Relaxed structures: P63/mmc Ta3AlC2(0001) on Pmc21 AlGaN2(010) [wurtzite (10-10)]

2 cells of Ta3AlC2(0001) on 1 of AlGaN2(010), with [11-20] along [100]; the film is strained by +1.9% and −4.7% in the plane and +1.1% along its normal. The learned potential PET-MAD placed the film on the substrate, for up to three pairs of terminations. DFT then relaxed up to 6 Å on each side of the interface, with the rest of the substrate held and the rest of the film rigid, and the same atoms of each slab alone.

The interface (12 Al, 8 C, 8 Ga, 16 N and 12 Ta atoms), relaxed in r2SCAN+rVV10:
56
Lattice="3.1415 0 0 0 5.0877 0 0 0 53.76" pbc="T T F"
N 0 1.965 7.348
Ga 3.141 0.17 7.561
Al 1.572 2.531 8.11
N 1.571 4.422 8.216
Al 1.571 0.012 10.036
N 1.57 1.895 9.952
Ga 3.141 2.53 10.88
N 3.141 4.499 10.861
Ga 0 0.002 12.719
N 0 1.963 12.748
Al 1.571 2.544 13.62
N 1.571 4.433 13.658
Al 1.571 0 15.423
N 1.571 1.889 15.385
Ga 0 2.546 16.324
N 0 4.507 16.295
Ga 0 0.002 18.154
N 0 1.963 18.183
Al 1.571 2.544 19.055
N 1.571 4.433 19.093
N 1.571 1.889 20.82
Al 1.571 0 20.858
N 0 4.507 21.73
Ga 0 2.546 21.759
Ga 0 0.002 23.588
N 0 1.961 23.613
Al 1.571 2.551 24.477
N 1.571 4.435 24.518
N 1.571 1.867 26.239
Al 1.571 5.073 26.301
N 0 4.493 27.133
Ga 0 2.524 27.195
Ta 0 4.419 29.253
Ta 1.571 1.858 29.438
C 0 1.002 30.644
C 1.571 3.579 30.619
Ta 1.571 0.196 31.945
Ta 0 2.743 31.929
C 1.571 1.922 33.271
C 0 4.462 33.28
Ta 0 1.094 34.563
Ta 1.571 3.638 34.563
Al 1.572 0.278 36.8
Al 0.002 2.822 36.8
Ta 0.002 1.092 39.038
Ta 1.572 3.636 39.038
C 1.571 1.912 40.328
C 0.001 4.456 40.328
Ta 1.572 0.193 41.645
Ta 0.002 2.737 41.645
C 0.003 1.02 42.965
C 1.573 3.564 42.965
Ta 1.572 1.838 44.235
Ta 0.001 4.382 44.235
Al 1.574 0.119 46.441
Al 0.003 2.663 46.441

The strained slab of P63/mmc Ta3AlC2(0001) alone (4 Al, 8 C and 12 Ta atoms), relaxed in r2SCAN+rVV10:
24
Lattice="3.1415 0 0 0 5.0877 0 0 0 30.24" pbc="T T F"
Ta 1.569 1.983 6.596
Ta 3.139 4.527 6.596
C 3.14 1.152 7.833
C 1.569 3.696 7.833
Ta 1.569 0.331 9.148
Ta 3.14 2.875 9.148
C 1.569 2.054 10.488
C 3.14 4.598 10.488
Ta 3.139 1.226 11.784
Ta 1.569 3.769 11.784
Al 1.57 0.41 14.021
Al 3.141 2.954 14.021
Ta 3.141 1.223 16.259
Ta 1.57 3.767 16.259
C 1.569 2.043 17.548
C 3.14 4.587 17.548
Ta 1.57 0.325 18.865
Ta 3.141 2.868 18.865
C 0.001 1.152 20.185
C 1.571 3.695 20.185
Ta 1.57 1.97 21.455
Ta 3.14 4.513 21.455
Al 1.572 0.25 23.662
Al 0.001 2.794 23.662

The interface (12 Al, 8 C, 8 Ga, 16 N and 12 Ta atoms), relaxed in r2SCAN+rVV10:
56
Lattice="3.1415 0 0 0 5.0877 0 0 0 53.76" pbc="T T F"
N 0 1.965 7.38
Ga 3.141 0.17 7.593
Al 1.572 2.531 8.142
N 1.571 4.422 8.249
N 1.57 1.895 9.984
Al 1.571 0.012 10.068
Ga 3.141 2.53 10.912
N 3.141 4.499 10.893
Ga 0 0.002 12.751
N 0 1.963 12.78
Al 1.571 2.544 13.652
N 1.571 4.433 13.69
N 1.571 1.889 15.418
Al 1.571 0 15.455
N 0 4.507 16.327
Ga 0 2.546 16.356
Ga 0 0.002 18.186
N 0 1.963 18.215
Al 1.571 2.544 19.087
N 1.571 4.433 19.125
Al 1.571 0 20.89
N 1.571 1.889 20.853
Ga 0 2.546 21.791
N 0 4.507 21.762
N 0.027 1.957 23.631
Ga 0.002 5.087 23.631
Al 1.601 2.541 24.493
N 1.569 4.428 24.582
N 1.652 1.864 26.228
Al 1.556 5.071 26.37
Ga 0.077 2.492 27.215
N 3.109 4.492 27.287
Al 2.963 4.668 29.189
Al 1.216 2.057 29.454
Ta 1.265 0.308 31.505
Ta 2.803 2.878 31.589
C 2.828 1.149 32.821
C 1.244 3.7 32.834
Ta 2.824 4.519 34.149
Ta 1.252 1.974 34.153
C 1.251 0.254 35.47
C 2.822 2.798 35.47
Ta 2.822 1.071 36.759
Ta 1.252 3.615 36.759
Al 1.251 1.884 38.994
Al 2.822 4.428 38.994
Ta 2.821 1.07 41.231
Ta 1.25 3.614 41.231
C 1.254 0.258 42.515
C 2.825 2.802 42.515
Ta 1.257 1.983 43.852
Ta 2.828 4.527 43.852
C 2.822 1.151 45.167
C 1.251 3.695 45.167
Ta 1.247 0.317 46.436
Ta 2.817 2.86 46.436

The strained slab of P63/mmc Ta3AlC2(0001) alone (4 Al, 8 C and 12 Ta atoms), relaxed in r2SCAN+rVV10:
24
Lattice="3.1415 0 0 0 5.0877 0 0 0 30.24" pbc="T T F"
Al 1.551 2.051 6.534
Al 3.122 4.596 6.534
Ta 1.552 0.314 8.776
Ta 3.122 2.857 8.776
C 3.122 1.146 10.057
C 1.552 3.69 10.056
Ta 1.551 1.971 11.385
Ta 3.122 4.515 11.385
C 1.552 0.248 12.695
C 3.122 2.792 12.695
Ta 3.123 1.065 13.984
Ta 1.552 3.608 13.984
Al 1.552 1.878 16.219
Al 3.122 4.422 16.219
Ta 3.121 1.064 18.456
Ta 1.55 3.608 18.456
C 1.555 0.252 19.74
C 3.125 2.796 19.74
Ta 1.557 1.977 21.077
Ta 3.128 4.521 21.077
C 3.123 1.145 22.392
C 1.552 3.689 22.392
Ta 1.547 0.31 23.66
Ta 3.118 2.854 23.66
